Relaxed crystal structures

Pd2PtP (Pnma), relaxed in r2SCAN:
{"group": "Pnma", "cell": {"a": 5.77, "b": 7.64, "c": 5.386}, "sites": [["Pd", "8d", 0.176, 0.0651, 0.1746], ["Pt", "4c", 0.0202, 0.25, 0.6321], ["P", "4c", 0.3856, 0.25, 0.4688]]}

NdPd2Ge (Pnma), relaxed in r2SCAN:
{"group": "Pnma", "cell": {"a": 7.629, "b": 7.024, "c": 5.727}, "sites": [["Nd", "4c", 0.0327, 0.25, 0.1496], ["Pd", "8d", 0.177, 0.0523, 0.5889], ["Ge", "4c", 0.3771, 0.25, 0.8489]]}

PrPd2Al (Pnma), relaxed in r2SCAN:
{"group": "Pnma", "cell": {"a": 7.552, "b": 7.027, "c": 5.908}, "sites": [["Pr", "4c", 0.0328, 0.25, 0.1546], ["Pd", "8d", 0.1751, 0.0534, 0.5879], ["Al", "4c", 0.3796, 0.25, 0.8451]]}

SmPd2Si (Pnma), relaxed in r2SCAN:
{"group": "Pnma", "cell": {"a": 7.462, "b": 6.908, "c": 5.608}, "sites": [["Sm", "4c", 0.0305, 0.25, 0.1451], ["Pd", "8d", 0.175, 0.0521, 0.5931], ["Si", "4c", 0.3757, 0.25, 0.853]]}

LuPd2Ge (Pnma), relaxed in r2SCAN:
{"group": "Pnma", "cell": {"a": 7.202, "b": 7.093, "c": 5.512}, "sites": [["Lu", "4c", 0.0262, 0.25, 0.1444], ["Pd", "8d", 0.1849, 0.0512, 0.5854], ["Ge", "4c", 0.3806, 0.25, 0.8582]]}
